Relaxed surfaces of IrNi8Co3Sb12 (P-31m)

Miller indices refer to the conventional cell with roughly a = 6.8 Å, c = 10.3 Å. A slab's termination, or an adsorbate's site, needn't be the most stable one. Unless it was free, the lattice is the bulk crystal's, which may come from another functional.

A (11-20) slab (12 Co, 4 Ir, 32 Ni and 48 Sb atoms), relaxed in r2SCAN:
96
Lattice="10.2835 0 0 0 11.8034 0 0 0 26.8513" pbc="T T F"
Sb 1.425 3.942 7.222
Sb 1.425 7.861 7.222
Sb 1.365 0 7.27
Sb 6.456 0 7.26
Sb 6.453 3.941 7.295
Sb 6.453 7.863 7.295
Ni 0.098 1.98 8.397
Ni 2.59 1.969 8.442
Co 5.214 1.951 8.429
Ni 7.708 1.955 8.443
Ir 0.076 5.902 8.397
Ni 2.683 5.902 8.422
Co 5.23 5.902 8.437
Ni 7.715 5.902 8.446
Ni 0.098 9.823 8.397
Ni 2.59 9.834 8.442
Ni 7.708 9.848 8.443
Co 5.214 9.853 8.429
Sb 9.046 0 9.276
Sb 3.892 0 9.364
Sb 3.935 3.928 9.382
Sb 8.998 3.883 9.365
Sb 3.935 7.875 9.382
Sb 8.998 7.92 9.365
Sb 1.332 2.001 10.613
Sb 1.334 5.902 10.641
Sb 6.403 5.902 10.645
Sb 1.332 9.802 10.613
Sb 6.398 1.969 10.655
Sb 6.398 9.834 10.655
Ni 2.651 0 11.731
Co 5.14 0 11.735
Ni 7.673 0 11.746
Ir 10.279 0 11.707
Ni 0.009 3.94 11.715
Ni 2.598 3.931 11.748
Co 5.148 3.939 11.74
Ni 7.739 3.929 11.718
Ni 0.009 7.863 11.715
Ni 2.598 7.872 11.748
Co 5.148 7.864 11.74
Ni 7.739 7.874 11.718
Sb 8.99 5.902 12.824
Sb 3.907 1.971 12.863
Sb 8.986 2.005 12.874
Sb 3.915 5.902 12.859
Sb 3.907 9.833 12.863
Sb 8.986 9.799 12.874
Sb 1.3 0 14.027
Sb 6.375 0 13.993
Sb 1.304 3.897 13.977
Sb 6.383 3.931 13.989
Sb 1.304 7.906 13.977
Sb 6.383 7.873 13.989
Ni 2.551 1.972 15.133
Co 5.143 1.962 15.112
Ni 7.693 1.971 15.103
Ni 10.281 1.961 15.136
Ir 0.012 5.902 15.144
Ni 2.617 5.902 15.107
Co 5.151 5.902 15.116
Ni 7.64 5.902 15.12
Ni 2.551 9.831 15.133
Co 5.143 9.841 15.112
Ni 7.693 9.833 15.103
Ni 10.281 9.842 15.136
Sb 3.887 0 16.207
Sb 8.955 0 16.21
Sb 3.893 3.932 16.196
Sb 8.959 3.9 16.238
Sb 3.893 7.871 16.196
Sb 8.959 7.903 16.238
Sb 1.293 2.018 17.486
Sb 6.356 1.973 17.47
Sb 6.4 5.902 17.487
Sb 1.293 9.785 17.486
Sb 6.356 9.83 17.47
Sb 1.245 5.902 17.575
Ni 2.575 0 18.405
Co 5.06 0 18.412
Ni 7.607 0 18.43
Ni 2.583 3.946 18.408
Ni 7.7 3.932 18.409
Co 5.077 3.952 18.423
Ni 2.583 7.857 18.408
Co 5.077 7.851 18.423
Ni 7.7 7.871 18.409
Ir 10.214 0 18.453
Ni 10.193 3.922 18.455
Ni 10.193 7.882 18.455
Sb 3.839 1.959 19.556
Sb 8.867 1.96 19.63
Sb 3.833 5.902 19.593
Sb 8.925 5.902 19.581
Sb 3.839 9.844 19.556
Sb 8.867 9.844 19.63

A (11-20) slab with H added as an adsorbate (12 Co, 1 H, 4 Ir, 32 Ni and 48 Sb atoms, net moment 0.2 μB), relaxed in r2SCAN with the first 48 atoms held:
97
Lattice="10.2835 0 0 0 11.8034 0 0 0 26.8513" pbc="T T F"
Sb 1.365 0 6.02
Sb 6.456 0 6.01
Sb 1.425 3.942 5.972
Sb 6.453 3.941 6.045
Sb 1.425 7.861 5.972
Sb 6.453 7.863 6.045
Ni 0.098 1.98 7.147
Ir 0.076 5.902 7.147
Ni 0.098 9.823 7.147
Ni 2.59 1.969 7.192
Co 5.214 1.951 7.179
Ni 7.708 1.955 7.193
Ni 2.683 5.902 7.172
Co 5.23 5.902 7.187
Ni 7.715 5.902 7.196
Ni 2.59 9.834 7.192
Ni 7.708 9.848 7.193
Co 5.214 9.853 7.179
Sb 9.046 0 8.026
Sb 3.892 0 8.114
Sb 3.935 3.928 8.132
Sb 8.998 3.883 8.115
Sb 3.935 7.875 8.132
Sb 8.998 7.92 8.115
Sb 1.332 2.001 9.363
Sb 6.398 1.969 9.405
Sb 1.334 5.902 9.391
Sb 6.403 5.902 9.395
Sb 1.332 9.802 9.363
Sb 6.398 9.834 9.405
Ni 2.651 0 10.481
Co 5.14 0 10.485
Ni 7.673 0 10.496
Ir 10.279 0 10.457
Ni 0.009 3.94 10.465
Ni 2.598 3.931 10.498
Co 5.148 3.939 10.49
Ni 7.739 3.929 10.468
Ni 0.009 7.863 10.465
Ni 2.598 7.872 10.498
Co 5.148 7.864 10.49
Ni 7.739 7.874 10.468
Sb 3.907 1.971 11.613
Sb 8.986 2.005 11.624
Sb 3.915 5.902 11.609
Sb 8.99 5.902 11.574
Sb 3.907 9.833 11.613
Sb 8.986 9.799 11.624
Sb 1.3 3.897 12.727
Sb 6.372 3.923 12.741
Sb 1.3 7.906 12.727
Sb 6.372 7.88 12.741
Sb 1.305 0 12.771
Sb 6.374 0 12.76
Ni 7.692 1.969 13.85
Ni 2.612 5.902 13.848
Ni 7.692 9.834 13.85
Ni 2.548 1.971 13.879
Co 5.133 1.961 13.877
Ni 10.278 1.95 13.873
Ir 0.011 5.902 13.901
Co 5.144 5.902 13.872
Ni 7.641 5.902 13.854
Ni 2.548 9.833 13.879
Co 5.133 9.842 13.877
Ni 10.278 9.853 13.873
Sb 3.877 3.931 14.944
Sb 3.877 7.872 14.944
Sb 3.868 0 14.979
Sb 8.963 0 14.967
Sb 8.967 3.889 14.978
Sb 8.967 7.915 14.978
Sb 1.266 2.014 16.197
Sb 6.329 1.983 16.233
Sb 6.452 5.902 16.193
Sb 1.266 9.789 16.197
Sb 6.329 9.821 16.233
Sb 1.24 5.902 16.339
Ni 7.699 3.926 17.142
Ni 7.699 7.878 17.142
Ni 2.562 0 17.244
Co 5.051 0 17.19
Ni 7.634 0 17.159
Ni 2.564 3.913 17.162
Ni 10.183 3.909 17.201
Co 5.072 4.038 17.212
Co 5.072 7.765 17.212
Ni 2.564 7.89 17.162
Ni 10.183 7.895 17.201
Ir 10.228 0 17.329
Sb 3.885 1.991 18.324
Sb 8.926 5.902 18.326
Sb 3.885 9.813 18.324
H 1.25 0 18.395
Sb 8.829 1.983 18.399
Sb 3.686 5.902 18.409
Sb 8.829 9.82 18.399

A (11-20) slab with H added as an adsorbate (12 Co, 1 H, 4 Ir, 32 Ni and 48 Sb atoms, net moment 0.8 μB), relaxed in r2SCAN with the first 48 atoms held:
97
Lattice="10.2835 0 0 0 11.8034 0 0 0 26.8513" pbc="T T F"
Sb 1.365 0 6.02
Sb 6.456 0 6.01
Sb 1.425 3.942 5.972
Sb 6.453 3.941 6.045
Sb 1.425 7.861 5.972
Sb 6.453 7.863 6.045
Ni 0.098 1.98 7.147
Ir 0.076 5.902 7.147
Ni 0.098 9.823 7.147
Ni 2.59 1.969 7.192
Co 5.214 1.951 7.179
Ni 7.708 1.955 7.193
Ni 2.683 5.902 7.172
Co 5.23 5.902 7.187
Ni 7.715 5.902 7.196
Ni 2.59 9.834 7.192
Ni 7.708 9.848 7.193
Co 5.214 9.853 7.179
Sb 9.046 0 8.026
Sb 3.892 0 8.114
Sb 3.935 3.928 8.132
Sb 8.998 3.883 8.115
Sb 3.935 7.875 8.132
Sb 8.998 7.92 8.115
Sb 1.332 2.001 9.363
Sb 6.398 1.969 9.405
Sb 1.334 5.902 9.391
Sb 6.403 5.902 9.395
Sb 1.332 9.802 9.363
Sb 6.398 9.834 9.405
Ni 2.651 0 10.481
Co 5.14 0 10.485
Ni 7.673 0 10.496
Ir 10.279 0 10.457
Ni 0.009 3.94 10.465
Ni 2.598 3.931 10.498
Co 5.148 3.939 10.49
Ni 7.739 3.929 10.468
Ni 0.009 7.863 10.465
Ni 2.598 7.872 10.498
Co 5.148 7.864 10.49
Ni 7.739 7.874 10.468
Sb 3.907 1.971 11.613
Sb 8.986 2.005 11.624
Sb 3.915 5.902 11.609
Sb 8.99 5.902 11.574
Sb 3.907 9.833 11.613
Sb 8.986 9.799 11.624
Sb 6.375 -0.001 12.738
Sb 1.3 3.905 12.732
Sb 6.38 3.927 12.733
Sb 1.305 7.907 12.733
Sb 6.382 7.872 12.732
Sb 1.298 11.798 12.781
Ni 7.642 5.892 13.847
Co 5.142 9.839 13.846
Ni 7.694 9.832 13.842
Ni 0 1.959 13.894
Ni 2.556 1.975 13.882
Co 5.146 1.958 13.871
Ni 7.694 1.971 13.852
Ir 0.007 5.914 13.91
Ni 2.62 5.904 13.859
Co 5.15 5.902 13.851
Ni 2.553 9.827 13.89
Ni 10.275 9.832 13.904
Sb 3.897 3.941 14.944
Sb 8.962 3.902 14.985
Sb 3.919 7.87 14.963
Sb 8.928 7.899 15.021
Sb 3.888 11.793 14.954
Sb 8.957 11.801 14.955
Sb 1.316 2.018 16.233
Sb 6.382 1.97 16.221
Sb 6.383 5.886 16.177
Sb 1.283 9.774 16.242
Sb 6.338 9.841 16.167
Sb 1.243 5.91 16.333
Co 5.064 0.005 17.165
Ir 10.221 0.014 17.193
Co 5.084 3.944 17.177
Ni 10.2 3.909 17.195
Ni 2.59 3.96 17.157
Ni 7.701 3.955 17.157
Co 5.121 7.849 17.227
Ni 2.618 7.858 17.156
Ni 7.648 7.865 17.243
Ni 10.168 7.88 17.229
Ni 2.581 11.783 17.151
Ni 7.609 11.772 17.177
Sb 3.812 1.956 18.311
Sb 3.877 5.904 18.342
Sb 8.946 5.873 18.345
H 6.354 7.852 18.264
Sb 3.882 9.838 18.308
Sb 8.849 1.955 18.375
Sb 8.888 9.871 18.4

A (11-20) slab with S added as an adsorbate (12 Co, 4 Ir, 32 Ni, 1 S and 48 Sb atoms, net moment 0.4 μB), relaxed in r2SCAN with the first 48 atoms held:
97
Lattice="10.2835 0 0 0 11.8034 0 0 0 26.8513" pbc="T T F"
Sb 1.365 0 6.02
Sb 6.456 0 6.01
Sb 1.425 3.942 5.972
Sb 6.453 3.941 6.045
Sb 1.425 7.861 5.972
Sb 6.453 7.863 6.045
Ni 0.098 1.98 7.147
Ir 0.076 5.902 7.147
Ni 0.098 9.823 7.147
Ni 2.59 1.969 7.192
Co 5.214 1.951 7.179
Ni 7.708 1.955 7.193
Ni 2.683 5.902 7.172
Co 5.23 5.902 7.187
Ni 7.715 5.902 7.196
Ni 2.59 9.834 7.192
Ni 7.708 9.848 7.193
Co 5.214 9.853 7.179
Sb 9.046 0 8.026
Sb 3.892 0 8.114
Sb 3.935 3.928 8.132
Sb 8.998 3.883 8.115
Sb 3.935 7.875 8.132
Sb 8.998 7.92 8.115
Sb 1.332 2.001 9.363
Sb 6.398 1.969 9.405
Sb 1.334 5.902 9.391
Sb 6.403 5.902 9.395
Sb 1.332 9.802 9.363
Sb 6.398 9.834 9.405
Ni 2.651 0 10.481
Co 5.14 0 10.485
Ni 7.673 0 10.496
Ir 10.279 0 10.457
Ni 0.009 3.94 10.465
Ni 2.598 3.931 10.498
Co 5.148 3.939 10.49
Ni 7.739 3.929 10.468
Ni 0.009 7.863 10.465
Ni 2.598 7.872 10.498
Co 5.148 7.864 10.49
Ni 7.739 7.874 10.468
Sb 3.907 1.971 11.613
Sb 8.986 2.005 11.624
Sb 3.915 5.902 11.609
Sb 8.99 5.902 11.574
Sb 3.907 9.833 11.613
Sb 8.986 9.799 11.624
Sb 6.373 0.003 12.737
Sb 1.298 3.895 12.733
Sb 6.373 3.931 12.737
Sb 1.297 7.91 12.733
Sb 6.375 7.877 12.737
Sb 1.32 0.002 12.78
Ni 7.692 1.973 13.824
Ni 7.694 9.834 13.83
Co 5.14 9.857 13.85
Ni 2.553 1.967 13.903
Co 5.138 1.954 13.856
Ni 10.274 1.951 13.902
Ir 0 5.901 13.898
Ni 2.623 5.907 13.867
Co 5.153 5.903 13.886
Ni 7.63 5.906 13.865
Ni 2.554 9.839 13.906
Ni 10.277 9.856 13.898
Sb 3.898 3.925 14.944
Sb 3.907 7.885 14.944
Sb 3.923 0.002 15.013
Sb 8.961 0.002 14.981
Sb 8.93 3.895 14.972
Sb 8.94 7.911 14.977
Sb 1.289 2.01 16.246
Sb 6.316 1.99 16.159
Sb 1.299 9.791 16.243
Sb 6.329 9.824 16.15
Sb 1.274 5.906 16.278
Sb 6.413 5.909 16.276
Ni 2.574 3.957 17.139
Ni 2.578 7.844 17.135
Ni 2.609 0.007 17.192
Ni 7.619 0.031 17.153
Co 5.07 3.932 17.186
Ni 7.707 3.892 17.17
Ni 10.203 3.965 17.155
Co 5.071 7.89 17.198
Ni 7.706 7.924 17.174
Ni 10.201 7.85 17.162
Ir 10.226 11.792 17.249
Co 5.121 11.784 17.396
Sb 3.836 5.902 18.347
Sb 8.903 5.908 18.315
Sb 3.788 2.014 18.351
Sb 8.937 2.003 18.403
Sb 3.762 9.794 18.364
Sb 8.862 9.838 18.427
S 6.519 11.735 19.029

A (11-20) slab with S added as an adsorbate (12 Co, 4 Ir, 32 Ni, 1 S and 48 Sb atoms, net moment 0.2 μB), relaxed in r2SCAN with the first 48 atoms held:
97
Lattice="10.2835 0 0 0 11.8034 0 0 0 26.8513" pbc="T T F"
Sb 1.365 0 6.02
Sb 6.456 0 6.01
Sb 1.425 3.942 5.972
Sb 6.453 3.941 6.045
Sb 1.425 7.861 5.972
Sb 6.453 7.863 6.045
Ni 0.098 1.98 7.147
Ir 0.076 5.902 7.147
Ni 0.098 9.823 7.147
Ni 2.59 1.969 7.192
Co 5.214 1.951 7.179
Ni 7.708 1.955 7.193
Ni 2.683 5.902 7.172
Co 5.23 5.902 7.187
Ni 7.715 5.902 7.196
Ni 2.59 9.834 7.192
Ni 7.708 9.848 7.193
Co 5.214 9.853 7.179
Sb 9.046 0 8.026
Sb 3.892 0 8.114
Sb 3.935 3.928 8.132
Sb 8.998 3.883 8.115
Sb 3.935 7.875 8.132
Sb 8.998 7.92 8.115
Sb 1.332 2.001 9.363
Sb 6.398 1.969 9.405
Sb 1.334 5.902 9.391
Sb 6.403 5.902 9.395
Sb 1.332 9.802 9.363
Sb 6.398 9.834 9.405
Ni 2.651 0 10.481
Co 5.14 0 10.485
Ni 7.673 0 10.496
Ir 10.279 0 10.457
Ni 0.009 3.94 10.465
Ni 2.598 3.931 10.498
Co 5.148 3.939 10.49
Ni 7.739 3.929 10.468
Ni 0.009 7.863 10.465
Ni 2.598 7.872 10.498
Co 5.148 7.864 10.49
Ni 7.739 7.874 10.468
Sb 3.907 1.971 11.613
Sb 8.986 2.005 11.624
Sb 3.915 5.902 11.609
Sb 8.99 5.902 11.574
Sb 3.907 9.833 11.613
Sb 8.986 9.799 11.624
Sb 1.291 3.894 12.722
Sb 1.292 7.897 12.725
Sb 6.357 7.88 12.743
Sb 1.301 0.003 12.776
Sb 6.386 0.007 12.751
Sb 6.358 3.924 12.751
Ni 2.603 5.908 13.84
Ni 7.635 5.92 13.845
Co 5.125 1.947 13.893
Ni 2.536 1.969 13.857
Ni 7.695 1.953 13.859
Ni 10.271 1.966 13.893
Ir 0.006 5.886 13.911
Co 5.132 5.9 13.884
Ni 2.543 9.83 13.864
Ni 7.701 9.841 13.866
Ni 10.275 9.845 13.863
Co 5.132 9.863 13.877
Sb 3.839 3.923 14.928
Sb 3.861 7.881 14.941
Sb 3.849 0.006 14.97
Sb 9.02 0.001 15.001
Sb 8.928 3.898 14.979
Sb 8.982 7.909 14.98
Sb 1.217 2.015 16.215
Sb 6.318 1.958 16.238
Sb 6.381 5.926 16.21
Sb 1.26 9.773 16.162
Sb 6.414 9.846 16.174
Sb 1.239 5.91 16.354
Ni 7.671 3.942 17.137
Co 5.065 4.002 17.125
Ni 7.683 7.851 17.121
Ni 7.654 0.032 17.157
Ni 2.646 0.104 17.21
Ni 2.566 3.903 17.169
Ni 10.164 3.92 17.198
Ni 2.554 7.902 17.194
Co 5.068 7.912 17.201
Ni 10.163 7.912 17.222
Co 5.087 11.703 17.364
Ir 10.249 11.711 17.432
Sb 3.812 5.904 18.339
Sb 8.913 5.902 18.324
Sb 8.836 2.013 18.394
Sb 3.967 2.075 18.382
Sb 8.697 9.796 18.43
Sb 3.627 9.797 18.529
S 1.582 11.583 19.077
